Relaxed surfaces of Cs2TlBr5 (Pnma)

Miller indices refer to the conventional cell with roughly a = 13.3 Å, b = 7.8 Å, c = 23.5 Å. A slab's termination, or an adsorbate's site, needn't be the most stable one. Unless it was free, the lattice is the bulk crystal's, which may come from another functional.

A (112) slab (80 Br, 32 Cs and 16 Tl atoms), relaxed in r2SCAN+rVV10 with the first 46 atoms held:
128
Lattice="15.3126 0 0 7.8924 26.8953 0 0 0 29.1361" pbc="T T F"
Br 18.586 22.575 12.388
Cs 6.295 14.579 12.519
Br 5.738 10.835 12.601
Tl 15.738 3.694 12.684
Br 5.01 3.14 12.811
Cs 5.54 6.922 12.811
Br 20.164 26.214 13.018
Br 13.233 20.273 13.062
Cs 12.432 26.523 13.144
Br 8.854 8.578 13.344
Br 9.197 12.579 13.343
Cs 16.928 12.844 13.546
Br 15.045 24.084 13.519
Br 8.067 0.833 13.642
Br 8.495 4.745 13.568
Br 8.197 18.065 13.573
Cs 9.525 21.667 13.583
Br 18.483 16.039 13.767
Br 12.181 6.288 13.998
Cs 11.978 10.392 13.976
Cs 11.262 2.566 14.198
Cs 19.874 19.568 14.207
Br 13.401 13.881 14.337
Br 21.643 23.02 14.799
Cs 15.889 7.441 14.939
Cs 15.17 17.334 14.93
Br 14.97 3.718 15.139
Cs 23.065 26.51 15.16
Br 16.56 20.863 15.369
Br 3.771 9.173 15.495
Br 3.344 5.262 15.568
Br 4.686 12.818 15.617
Cs 10.206 15.235 15.553
Br 11.534 18.837 15.563
Cs 18.115 24.057 15.59
Br 2.985 1.428 15.792
Br 10.534 24.322 15.793
Cs 7.299 10.379 15.992
Br 14.88 10.688 16.118
Br 6.497 16.628 16.074
Cs 6.298 3.085 16.325
Br 6.828 6.866 16.325
Tl 11.414 6.313 16.452
Br 13.993 26.066 16.535
Cs 13.436 22.323 16.617
Br 16.458 14.327 16.748
Br 16.453 9.204 8.146
Br 17.226 17.351 8.568
Cs 4.465 10.904 9.259
Cs 18.991 20.483 9.472
Br 20.299 24.165 9.485
Cs 3.888 3.173 9.565
Br 7.76 12.489 9.691
Br 15.446 22.139 9.691
Br 7.151 8.512 9.815
Br 8.672 16.073 9.843
Br 7.009 4.731 9.931
Cs 13.707 0.414 10.039
Cs 14.113 18.467 9.963
Br 6.437 0.782 10.113
Br 10.454 19.985 10.248
Tl 15.536 9.478 10.53
Br 10.77 10.094 10.504
Br 18.678 13.952 10.484
Cs 11.293 13.598 10.576
Br 10.118 2.415 10.691
Cs 10.129 6.418 10.751
Br 20.397 17.569 10.882
Cs 17.197 25.603 10.906
Br 14.451 11.77 11.072
Tl 17.855 16.566 11.118
Br 11.763 23.565 11.116
Br 13.472 3.757 11.363
Br 13.904 7.683 11.428
Tl 8.214 10.475 11.433
Tl 9.649 17.85 11.433
Br 6.722 21.074 11.385
Br 15.308 15.544 11.542
Tl 7.57 2.778 11.768
Br 1.945 5.576 11.769
Tl 13.99 22.409 11.823
Br 8.218 24.755 11.809
Br 1.422 1.4 11.895
Br 16.904 19.074 12.033
Br 17.654 9.413 12.083
Tl 21.123 23.513 12.109
Br 11.842 16.687 12.357
Br 7.889 20.215 16.779
Tl 13.921 13.388 17.027
Br 9.497 0.593 17.054
Br 18.139 17.828 17.103
Br 10.417 8.607 17.241
Br 11.513 12.147 17.328
Tl 5.741 14.492 17.314
Br 9.894 4.43 17.367
Tl 4.269 7.229 17.368
Br 19.735 21.358 17.594
Br 13.248 2.323 17.708
Tl 10.082 19.052 17.703
Tl 11.517 26.426 17.703
Br 13.679 6.25 17.773
Br 13.009 15.828 17.751
Br 7.968 13.337 18.021
Tl 17.188 20.335 18.018
Br 20.593 25.131 18.064
Cs 17.847 11.298 18.23
Br 14.646 19.333 18.254
Cs 1.71 3.589 18.385
Br 17.033 7.591 18.445
Tl 11.615 0.528 18.606
Cs 8.438 23.304 18.561
Br 8.961 26.808 18.632
Br 16.366 22.95 18.652
Br 9.277 16.917 18.888
Br 5.401 9.225 19.023
Cs 13.444 9.592 19.097
Br 4.829 5.275 19.205
Cs 5.618 18.434 19.173
Br 4.688 1.494 19.321
Br 11.059 20.829 19.294
Br 19.598 14.763 19.445
Br 11.971 24.412 19.445
Cs 7.951 6.833 19.571
Br 14.745 12.737 19.651
Cs 16.052 16.419 19.664
Cs 15.266 25.997 19.877
Br 17.817 19.551 20.569
Br 10.698 0.802 20.991

A (001) slab (40 Br, 16 Cs and 8 Tl atoms), relaxed in r2SCAN+rVV10:
64
Lattice="7.7734 0 0 0 13.1927 0 0 0 38.2585" pbc="T T F"
Br 0.288 1.72 8.248
Br 3.599 1.72 8.248
Br 1.943 8.574 8.192
Cs 5.83 8.277 8.642
Tl 5.83 1.311 9.401
Cs 1.943 11.727 9.805
Br 0.028 5.552 9.956
Br 3.859 5.552 9.956
Br 5.83 11.928 10.02
Tl 1.943 7.337 10.686
Br 0.021 9.1 11.604
Br 3.866 9.1 11.604
Br 5.83 2.484 11.73
Cs 1.943 2.982 11.763
Cs 5.83 6.033 12.894
Br 1.943 12.8 13.173
Br 1.943 6.2 13.404
Cs 5.83 12.687 13.709
Br 5.83 9.123 14.771
Cs 1.943 9.569 14.795
Br 3.895 2.484 15.014
Br 7.765 2.484 15.014
Tl 1.943 0.743 15.866
Br 5.83 5.384 16.483
Br 0.047 12.107 16.626
Br 3.84 12.107 16.626
Cs 1.943 5.038 16.808
Tl 5.83 7.94 17.074
Cs 5.83 1.576 18.332
Br 0.267 8.373 18.311
Br 3.62 8.373 18.311
Br 1.943 1.841 18.39
Br 4.154 4.819 19.948
Br 7.507 4.819 19.948
Br 5.83 11.351 19.868
Cs 1.943 11.617 19.927
Tl 1.943 5.253 21.184
Cs 5.83 8.154 21.451
Br 3.933 1.085 21.633
Br 7.727 1.085 21.633
Br 1.943 7.808 21.775
Tl 5.83 12.45 22.392
Br 0.009 10.709 23.245
Br 3.878 10.709 23.245
Cs 5.83 3.624 23.463
Br 1.943 4.07 23.487
Cs 1.943 0.505 24.55
Br 5.83 6.993 24.854
Br 5.83 0.393 25.085
Cs 1.943 7.159 25.364
Cs 5.83 10.211 26.495
Br 1.943 10.708 26.528
Br 3.908 4.093 26.655
Br 7.752 4.093 26.655
Tl 5.83 5.855 27.572
Br 1.943 1.265 28.239
Br 3.915 7.641 28.303
Br 7.746 7.641 28.303
Cs 5.83 1.465 28.454
Tl 1.943 11.882 28.858
Cs 1.943 4.915 29.617
Br 4.175 11.473 30.011
Br 7.486 11.473 30.011
Br 5.83 4.618 30.067

A (011) slab (80 Br, 32 Cs and 16 Tl atoms), relaxed in r2SCAN+rVV10 with the first 56 atoms held:
128
Lattice="13.1927 0 0 0 24.5839 0 0 0 32.1657" pbc="T T F"
Cs 10.193 7.524 12.855
Cs 9.596 19.816 12.855
Br 1.086 2.379 13.134
Br 5.511 14.671 13.134
Tl 5.852 8.598 13.213
Tl 0.745 20.89 13.213
Cs 1.54 9.497 13.513
Cs 5.057 21.789 13.513
Br 10.696 3.866 13.691
Br 9.093 16.158 13.691
Br 4.752 10.992 14.011
Br 1.844 23.284 14.011
Cs 11.608 0.134 14.489
Cs 8.181 12.426 14.489
Br 4.099 7.192 14.8
Br 2.497 19.484 14.8
Tl 5.232 1.353 14.895
Tl 1.364 13.645 14.895
Br 7.78 1.935 15.089
Br 12.009 14.227 15.089
Br 7.682 8.716 15.246
Br 12.107 21.008 15.246
Br 4.02 3.524 15.619
Br 11.415 10.36 15.565
Br 2.577 15.816 15.619
Br 8.374 22.652 15.565
Cs 0.456 4.481 15.937
Cs 6.14 16.773 15.937
Cs 7.053 5.353 16.228
Cs 12.736 17.645 16.228
Br 10.616 6.31 16.547
Br 9.173 18.602 16.547
Br 1.778 11.766 16.601
Br 4.818 24.058 16.601
Br 1.086 1.118 16.919
Br 5.511 13.409 16.919
Br 1.184 7.899 17.077
Br 5.412 20.191 17.077
Tl 11.828 8.481 17.271
Tl 7.961 20.773 17.271
Br 10.696 2.642 17.366
Br 9.093 14.934 17.366
Cs 5.012 9.7 17.677
Cs 1.585 21.992 17.677
Br 8.441 11.133 18.155
Br 11.348 23.425 18.155
Br 4.099 5.968 18.474
Br 2.497 18.26 18.474
Cs 8.136 0.337 18.653
Cs 11.653 12.629 18.653
Tl 12.448 1.236 18.953
Br 7.682 7.455 19.031
Tl 7.341 13.528 18.953
Br 12.107 19.747 19.031
Cs 3.597 2.31 19.311
Cs 2.999 14.602 19.311
Br 8.084 0.873 8.302
Br 11.705 13.165 8.302
Cs 0.715 6.992 9.11
Br 10.805 8.896 9.103
Cs 5.882 19.284 9.11
Br 8.984 21.188 9.103
Br 1.297 3.558 9.592
Br 5.299 15.85 9.592
Br 1.383 10.482 9.768
Tl 12.007 11.084 9.751
Br 5.214 22.774 9.768
Tl 7.782 23.376 9.751
Br 10.857 5.15 10.001
Br 8.933 17.442 10.001
Cs 4.996 12.103 10.579
Cs 1.6 24.395 10.579
Br 11.416 1.244 10.816
Br 8.373 13.536 10.816
Br 4.035 8.324 11.091
Br 2.561 20.616 11.091
Cs 8.243 2.829 11.399
Cs 11.546 15.121 11.399
Tl 12.474 3.642 11.545
Tl 7.315 15.934 11.545
Br 7.623 9.819 11.589
Br 12.166 22.111 11.589
Cs 3.647 4.782 12.128
Cs 2.949 17.074 12.128
Br 4.841 1.037 12.34
Br 11.483 11.39 12.291
Br 1.755 13.329 12.34
Br 8.307 23.682 12.291
Br 6.973 5.96 12.573
Br 0.401 6.232 12.587
Br 12.816 18.252 12.573
Br 6.196 18.524 12.587
Br 6.997 3.602 19.578
Br 0.377 3.874 19.593
Br 12.792 15.894 19.578
Br 6.219 16.166 19.593
Br 11.437 8.797 19.825
Br 8.352 21.089 19.825
Br 1.71 10.736 19.875
Br 4.886 23.028 19.875
Cs 10.244 5.052 20.037
Cs 9.545 17.344 20.037
Br 1.027 0.015 20.576
Tl 5.878 6.192 20.621
Br 5.569 12.307 20.576
Tl 0.719 18.484 20.621
Cs 1.647 7.005 20.767
Cs 4.949 19.297 20.767
Br 10.631 1.51 21.075
Br 9.158 13.802 21.075
Br 4.82 8.59 21.349
Br 1.776 20.882 21.349
Cs 8.196 10.023 21.587
Cs 11.593 22.315 21.587
Br 4.26 4.684 22.165
Br 2.336 16.976 22.165
Tl 1.186 11.042 22.415
Br 11.81 11.644 22.398
Tl 5.41 23.334 22.415
Br 7.979 23.936 22.398
Br 7.893 6.276 22.574
Br 11.896 18.568 22.574
Br 4.208 0.938 23.063
Cs 7.311 2.842 23.055
Br 2.388 13.23 23.063
Cs 12.478 15.134 23.055
Br 1.488 8.961 23.864
Br 5.109 21.253 23.864

A (101) slab (40 Br, 16 Cs and 8 Tl atoms), relaxed in r2SCAN+rVV10 with the first 30 atoms held:
64
Lattice="7.7734 0 0 0 26.7954 0 0 0 30.1401" pbc="T T F"
Tl 5.83 9.36 12.824
Cs 1.943 11.802 12.823
Br 0.051 21.933 12.899
Br 3.835 21.933 12.899
Br 5.83 6.623 13.109
Cs 1.943 6.808 13.302
Br 5.83 1.126 13.719
Br 5.83 18.763 13.82
Cs 1.943 1.32 14.095
Cs 1.943 18.833 14.079
Tl 1.943 23.492 14.12
Br 3.938 9.605 14.789
Br 7.722 9.605 14.789
Br 0.007 15.521 14.904
Br 3.88 15.521 14.904
Br 3.893 25.078 15.236
Br 7.767 25.078 15.236
Br 0.051 4.2 15.351
Br 3.835 4.2 15.351
Cs 5.83 12.484 16.045
Tl 5.83 17.108 16.02
Cs 5.83 21.767 16.061
Br 1.943 21.836 16.32
Br 1.943 12.678 16.421
Cs 5.83 6.996 16.838
Br 1.943 7.182 17.031
Br 3.938 18.667 17.241
Br 7.722 18.667 17.241
Cs 5.83 2.003 17.317
Tl 1.943 4.444 17.316
Br 4.172 15.303 8.184
Br 7.488 15.303 8.184
Cs 5.83 11.849 8.979
Br 1.943 11.973 9.096
Tl 1.943 14.6 9.227
Br 5.83 0.747 9.522
Cs 5.83 6.359 9.688
Br 3.896 9.181 10.829
Br 7.764 9.181 10.829
Br 0.193 3.891 11.231
Br 3.694 3.891 11.231
Tl 5.83 2.412 11.473
Br 1.943 15.32 11.724
Cs 5.83 15.87 11.89
Br 1.943 25.29 11.941
Cs 5.83 24.691 12.015
Br 5.83 12.234 12.427
Br 1.943 1.57 17.713
Cs 1.943 15.909 18.125
Br 5.83 15.31 18.199
Cs 1.943 24.73 18.25
Br 5.83 25.28 18.417
Tl 1.943 11.392 18.667
Br 4.08 9.913 18.909
Br 7.581 9.913 18.909
Br 0.009 4.624 19.311
Br 3.877 4.624 19.311
Cs 1.943 7.446 20.452
Br 1.943 13.058 20.618
Tl 5.83 26 20.914
Br 5.83 1.831 21.044
Cs 1.943 1.955 21.161
Br 0.286 25.297 21.957
Br 3.601 25.297 21.957

A (100) slab (40 Br, 16 Cs and 8 Tl atoms), relaxed in r2SCAN+rVV10:
64
Lattice="7.7734 0 0 0 23.3226 0 0 0 28.975" pbc="T T F"
Cs 5.83 16.366 8.107
Br 1.943 15.952 8.373
Br 0.03 19.28 8.675
Br 3.857 19.28 8.675
Br 4.08 12.471 9.254
Br 7.58 12.471 9.254
Br 5.83 22.672 9.311
Cs 1.943 22.55 9.663
Tl 1.943 13.811 9.834
Cs 1.943 9.428 9.95
Br 0.048 2.491 10.104
Br 3.838 2.491 10.104
Br 5.83 8.92 10.092
Tl 5.83 20.185 10.319
Cs 5.83 5.28 10.82
Br 1.943 6.038 10.875
Br 5.83 17.264 11.453
Cs 1.943 17.971 11.498
Tl 1.943 3.246 11.872
Br 3.959 20.793 12.256
Br 7.701 20.793 12.256
Br 1.943 14.387 12.357
Cs 5.83 0.762 12.716
Tl 5.83 9.524 12.685
Cs 5.83 13.952 12.74
Br 1.943 0.718 13.047
Br 0.252 10.835 12.969
Br 3.634 10.835 12.969
Br 0.002 4.037 13.7
Br 3.884 4.037 13.7
Br 5.83 7.233 13.843
Cs 1.943 7.147 14.316
Cs 5.83 18.809 14.659
Br 1.943 18.894 15.132
Br 3.889 15.698 15.275
Br 7.771 15.698 15.275
Br 5.83 12.379 15.928
Br 4.139 22.496 16.006
Br 7.521 22.496 16.006
Cs 1.943 2.291 16.235
Cs 1.943 12.423 16.259
Tl 1.943 21.186 16.29
Br 5.83 2.725 16.618
Br 0.072 9.132 16.719
Br 3.815 9.132 16.719
Tl 5.83 14.907 17.103
Br 1.943 5.603 17.522
Cs 5.83 6.31 17.477
Br 5.83 17.699 18.1
Cs 1.943 16.942 18.155
Tl 1.943 8.524 18.656
Br 3.935 14.152 18.871
Br 7.725 14.152 18.871
Br 1.943 20.582 18.883
Cs 5.83 21.089 19.025
Tl 5.83 2.15 19.141
Cs 5.83 10.888 19.312
Br 0.194 0.81 19.721
Br 3.693 0.81 19.721
Br 1.943 11.011 19.664
Br 3.917 7.619 20.3
Br 7.743 7.619 20.3
Br 5.83 4.291 20.602
Cs 1.943 4.704 20.868

A (113) slab (120 Br, 48 Cs and 24 Tl atoms), relaxed in r2SCAN+rVV10 with the first 118 atoms held:
192
Lattice="15.3126 0 0 -3.474 30.7836 0 0 0 34.5766" pbc="T T F"
Cs -1.161 20.79 12.575
Br 5.01 5.059 12.675
Tl 0.425 5.626 12.654
Tl 8.237 12.541 12.778
Br -0.998 13.994 12.802
Br 8.067 2.636 13.055
Br 2.243 11.479 13.155
Br 10.444 22.06 13.35
Br 0.168 24.326 13.264
Br 10.276 28.578 13.303
Cs 5.54 8.772 13.388
Br 5.194 26.352 13.456
Tl 2.554 18.644 13.615
Br 5.091 19.673 13.577
Br 8.495 6.491 13.721
Br 0.054 17.497 13.671
Cs 11.262 4.233 13.928
Br 5.738 12.655 13.92
Tl 9.677 19.737 14.141
Br 8.854 10.299 14.224
Cs 15.173 1.153 14.316
Cs 6.749 29.447 14.275
Br 12.181 7.927 14.434
Cs 6.295 16.347 14.546
Br -0.832 29.669 14.525
Br 11.872 18.427 14.721
Br 6.758 22.977 14.663
Br 1.607 20.92 14.839
Br 11.805 25.47 14.781
Br 9.197 14.228 14.977
Cs 2.07 27.55 14.957
Br -0.342 5.187 15.069
Cs 11.978 11.96 15.187
Cs 1.616 14.45 15.227
Br 2.985 2.815 15.279
Tl -1.312 24.161 15.361
Br 6.101 0.458 15.583
Cs 0.576 8.881 15.575
Br 3.344 6.622 15.782
Br 8.31 26.4 15.832
Br 3.273 24.224 15.926
Tl 5.81 25.254 15.888
Br 3.171 17.545 16.047
Cs 6.298 4.341 16.115
Br 13.401 15.319 16.199
Br 8.197 19.571 16.238
Br -2.079 21.837 16.153
Br 9.596 1.635 16.347
Br 3.771 10.477 16.448
Tl 3.601 0.573 16.725
Br 9.362 29.903 16.7
Tl 11.414 7.487 16.849
Br 6.828 8.055 16.828
Cs 9.525 23.107 16.927
Cs 4.561 20.928 17.144
Cs 7.299 11.567 17.164
Br 4.851 27.679 17.231
Br 13.271 3.305 17.254
Br 9.934 5.438 17.322
Br -0.433 11.847 17.346
Br 4.686 14.033 17.255
Br -0.267 25.493 17.321
Cs -0.143 18.598 17.433
Cs -2.881 27.959 17.413
Cs 10.206 16.419 17.649
Br 1.064 0.687 17.749
Tl 11.791 1.255 17.728
Tl 4.291 8.17 17.852
Br 10.369 9.623 17.876
Br 0.647 29.049 18.129
Br 13.609 7.108 18.229
Br 11.534 19.955 18.338
Br 6.497 17.689 18.424
Br 6.33 24.207 18.377
Cs 1.594 4.401 18.462
Br 1.248 21.981 18.53
Br 11.421 13.126 18.745
Tl -1.392 14.272 18.689
Br 1.145 15.302 18.651
Br 4.549 2.12 18.795
Br 1.791 8.284 18.994
Cs 3.842 30.645 19.002
Tl 5.73 15.365 19.216
Br 4.908 5.927 19.298
Cs 2.802 25.076 19.35
Cs 7.753 27.565 19.39
Br 8.234 3.555 19.508
Cs 2.349 11.976 19.62
Br 10.534 25.298 19.599
Br 2.812 18.606 19.737
Br 7.926 14.056 19.795
Br 12.973 16.549 19.913
Br 7.859 21.098 19.855
Cs -1.876 23.179 20.031
Br 11.024 0.816 20.143
Br 5.25 9.857 20.051
Cs 8.032 7.589 20.261
Cs 12.982 10.079 20.301
Tl 10.054 19.789 20.435
Br 10.877 29.227 20.353
Cs 11.943 4.509 20.649
Br -1.319 26.871 20.657
Br 14.71 2.251 20.856
Br 4.364 22.029 20.906
Br -0.673 19.853 21
Tl 1.864 20.882 20.962
Br -0.775 13.174 21.121
Br 9.287 17.466 21.227
Cs -1.122 30.754 21.189
Br 9.455 10.948 21.273
Br 4.251 15.2 21.313
Br 2.176 28.047 21.422
Br -0.175 6.106 21.522
Br 5.416 25.532 21.775
Tl 11.494 26.985 21.799
Tl 7.467 3.116 21.923
Br 2.882 3.684 21.902
Cs 5.579 18.736 22.002
Br 4.195 28.837 8.133
Br 8.939 30.631 8.403
Br 0.963 12.26 9.307
Cs 3.885 5.664 9.488
Cs 13.565 2.858 9.611
Br 6.445 3.231 9.599
Br 10.679 27.062 9.741
Br 0.32 29.786 9.752
Cs 9.281 0.967 10.006
Br 7.005 7.162 10.147
Tl 2.592 28.552 10.086
Br 10.121 4.734 10.46
Br 0.239 -0.002 10.743
Cs 4.45 13.395 10.671
Tl 9.7 29.411 10.708
Br 7.164 10.943 10.781
Br 1.902 26.188 10.905
Br 7.182 28.445 10.933
Br 1.989 19.882 11.197
Cs 10.126 8.672 11.271
Br 13.482 5.987 11.367
Br 7.749 14.848 11.415
Br 1.395 3.498 11.466
Tl 7.569 4.896 11.579
Tl 0.094 11.908 11.695
Br 10.772 12.341 11.734
Cs -1.791 27.546 11.792
Br 1.943 7.651 12.117
Br 13.885 9.879 12.194
Br 8.637 18.409 12.194
Br 3.593 29.721 12.226
Br 12.111 1.17 12.314
Cs 11.188 15.777 12.317
Cs 4.568 1.494 12.379
Cs 8.633 25.43 12.371
Br 3.414 16.194 12.451
Cs 3.688 22.833 12.603
Cs 0.73 16.693 21.974
Br 1.004 23.331 22.125
Cs 3.324 7.249 22.197
Cs 11.098 14.096 22.206
Br 11.094 7.573 22.263
Cs 8.543 23.749 22.26
Br 0.825 9.805 22.35
Br 11.094 21.117 22.382
Br 5.846 29.647 22.383
Br 5.949 1.092 22.459
Cs 6.209 11.98 22.785
Br 8.959 27.185 22.843
Tl 4.324 27.618 22.881
Tl 0.324 3.847 22.998
Br 6.497 5.244 23.111
Br 9.723 2.756 23.209
Br 11.981 24.678 23.162
Cs 13.079 0.071 23.305
Br 2.429 19.644 23.38
Br 12.549 11.081 23.643
Br 2.516 13.338 23.672
Br 7.653 8.745 23.834
Br -2.746 28.583 23.795
Tl 10.031 10.115 23.869
Cs -0.032 26.131 23.906
Br 13.084 4.009 24.117
Br 0.888 1.58 24.43
Tl 1.826 10.974 24.49
Cs 13.924 7.776 24.571
Br 4.098 9.74 24.825
Br 9.052 12.464 24.836
Br 1.447 5.511 24.978
Cs 9.64 5.884 24.966
Cs 4.007 3.078 25.088
Br 3.456 27.266 25.27
Br 10.792 8.895 26.174
Br 0.223 10.689 26.443

A (311) slab (120 Br, 48 Cs and 24 Tl atoms), relaxed in r2SCAN+rVV10 with the first 102 atoms held:
192
Lattice="24.5839 0 0 -7.3739 25.7587 0 0 0 30.7631" pbc="T T F"
Cs 17.358 8.571 12.527
Br 2.276 19.39 12.58
Tl 20.89 0.321 12.663
Cs 16.873 17.794 12.743
Br 6.077 18.378 12.736
Br 2.379 0.078 12.915
Tl 8.481 4.886 12.93
Br 20.194 11.524 12.866
Br 9.755 17.237 12.939
Br -1.392 20.134 12.931
Br -1.158 5.891 12.97
Cs 5.066 8.265 13.041
Br 13.344 23.367 13.086
Br 5.791 24.854 13.135
Cs 17.645 3.526 13.175
Br 13.644 16.27 13.197
Tl 3.682 17.13 13.272
Tl 18.315 13.201 13.385
Cs 9.497 0.171 13.499
Cs 12.629 6.163 13.487
Tl -3.563 18.892 13.601
Tl 11.07 14.963 13.714
Cs 4.481 2.808 13.811
Br 1.108 15.822 13.789
Br 8.961 7.239 13.851
Br 1.408 8.726 13.901
Cs 9.686 23.828 13.945
Br 23.284 0.443 14.016
Br 4.997 14.856 14.047
Tl 13.645 1.448 14.056
Br 19.747 6.256 14.071
Br 16.144 11.958 14.056
Br -5.442 20.569 14.12
Br 8.676 13.714 14.25
Cs -2.121 14.298 14.244
Tl 1.236 6.013 14.323
Br 12.476 12.702 14.406
Br 1.052 22.546 14.462
Cs -2.606 23.522 14.459
Cs 4.784 21.394 14.837
Br 1.118 3.329 14.854
Cs 11.857 19.322 14.915
Br 8.494 20.488 14.877
Br 15.275 20.673 14.874
Br 19.484 0.786 14.981
Br 7.899 3.414 15.019
Br 15.858 6.488 15.044
Br 18.795 15.13 15.017
Cs -2.324 8.943 15.092
Br 11.766 2.702 15.285
Br 3.852 11.219 15.295
Br 15.816 1.449 15.469
Br 7.902 9.966 15.478
Cs 21.992 3.725 15.671
Br 3.81 6.18 15.719
Br 11.769 9.254 15.744
Br -6.501 23.297 15.747
Br 0.184 11.882 15.783
Cs 0.437 19.104 15.848
Br 18.55 9.339 15.909
Cs 7.51 17.032 15.926
Br -2.981 17.753 15.889
Br 3.801 17.939 15.886
Cs 14.9 14.905 16.304
Br 11.242 15.88 16.301
Tl 18.432 6.655 16.44
Br -0.181 25.724 16.357
Cs 14.415 24.128 16.52
Br 3.619 24.712 16.513
Br 17.736 17.858 16.643
Br 3.524 0.71 16.708
Br -0.079 6.412 16.692
Tl 6.023 11.22 16.707
Br 20.967 12.225 16.747
Br 7.297 23.571 16.716
Cs 2.608 14.598 16.818
Br 18.26 3.942 16.863
Br 10.707 5.429 16.912
Cs 15.187 9.86 16.952
Br 11.186 22.604 16.974
Tl 1.225 23.464 17.049
Tl 15.857 19.535 17.162
Cs 7.039 6.505 17.276
Cs 10.171 12.497 17.264
Tl -6.021 25.226 17.378
Tl 8.612 21.297 17.491
Cs 2.023 9.142 17.588
Br 6.503 13.573 17.628
Br -1.35 22.156 17.566
Cs 14.602 4.403 17.722
Br -1.05 15.06 17.678
Br 20.826 6.777 17.793
Tl 11.187 7.782 17.833
Br 17.289 12.589 17.848
Br 13.686 18.292 17.833
Br 2.539 21.19 17.824
Br 24.058 1.144 17.897
Br 6.218 20.048 18.027
Cs -4.579 20.632 18.021
Tl -1.222 12.347 18.1
Cs 2.31 4.097 18.236
Br 10.018 19.036 18.183
Br 14.642 20.751 7.234
Br 9.503 21.96 7.872
Br -1.889 10.458 8.441
Br 14.32 10.332 8.575
Br 0.941 13.777 9.061
Br 15.488 16.986 9.192
Tl 15.782 19.579 9.193
Br 8.149 18.339 9.293
Cs 12.621 23.237 9.499
Cs 4.578 19.452 9.791
Tl -1.101 12.402 9.907
Br 18.169 20.163 9.956
Tl 8.691 20.791 10.023
Br 11.049 7.767 10.203
Tl 13.5 8.515 10.183
Br 3.333 9.518 10.247
Cs 11.934 17.599 10.203
Br 15.061 25.569 10.32
Br 15.088 6.474 10.437
Br -2.796 14.315 10.407
Cs 0.365 8.087 10.506
Br 3.528 16.191 10.638
Cs -0.139 16.945 10.729
Br 10.918 14.165 10.984
Br 6.726 22.047 11.12
Cs 14.263 13.094 11.229
Br 17.618 14.472 11.198
Br 18.457 0.169 11.29
Cs 7.214 14.959 11.26
Br 14.382 20.273 11.318
Cs 0.155 2.537 11.537
Br 6.349 5.117 11.515
Br 10.743 20.876 11.623
Br 10.458 3.788 11.709
Br -4.118 17.125 11.83
Br 6.553 11.569 11.918
Cs 3.132 12.498 11.87
Br 2.588 5.476 11.996
Br 14.206 3.034 12.052
Br 21.076 2.984 12.138
Br -0.491 11.423 12.249
Cs 17.183 23.405 12.202
Br 6.347 0.157 12.462
Cs 9.853 10.747 12.479
Br 13.72 9.644 12.57
Br 5.948 3.024 18.193
Cs 9.815 1.921 18.285
Br 13.321 12.511 18.301
Br 20.16 1.245 18.514
Br -1.408 9.684 18.625
Cs 19.695 15.022 18.561
Br 5.462 9.634 18.711
Br 13.115 1.098 18.845
Br 17.08 7.192 18.767
Cs 16.536 0.17 18.893
Br 16.412 21.301 18.933
Br 9.21 8.88 19.054
Br 1.551 17.55 19.14
Br 13.319 7.551 19.248
Cs 19.513 10.131 19.226
Br -2.087 18.154 19.445
Br 1.211 12.499 19.473
Cs 5.08 23.467 19.503
Cs -1.969 25.332 19.535
Br 5.568 16.379 19.643
Br -5.324 23.955 19.566
Br 1.376 24.262 19.779
Cs 12.433 21.482 20.034
Br 8.766 22.236 20.126
Cs 19.303 4.581 20.257
Br 4.58 6.194 20.326
Br -2.767 12.858 20.443
Br 15.09 24.111 20.356
Br 16.335 3.149 20.516
Tl 6.168 4.153 20.581
Br 8.619 4.9 20.56
Cs 0.361 20.828 20.56
Tl 3.603 17.636 20.74
Br 18.709 18.264 20.808
Tl 20.769 0.266 20.856
Cs 7.716 18.974 20.972
Cs -0.326 15.19 21.264
Br 4.145 20.088 21.47
Tl -3.488 18.848 21.57
Br -3.194 21.44 21.571
Br 11.353 24.65 21.702
Br 5.348 2.336 22.188
Br 21.557 2.21 22.322
Br 2.791 16.467 22.891
Br -2.348 17.676 23.529
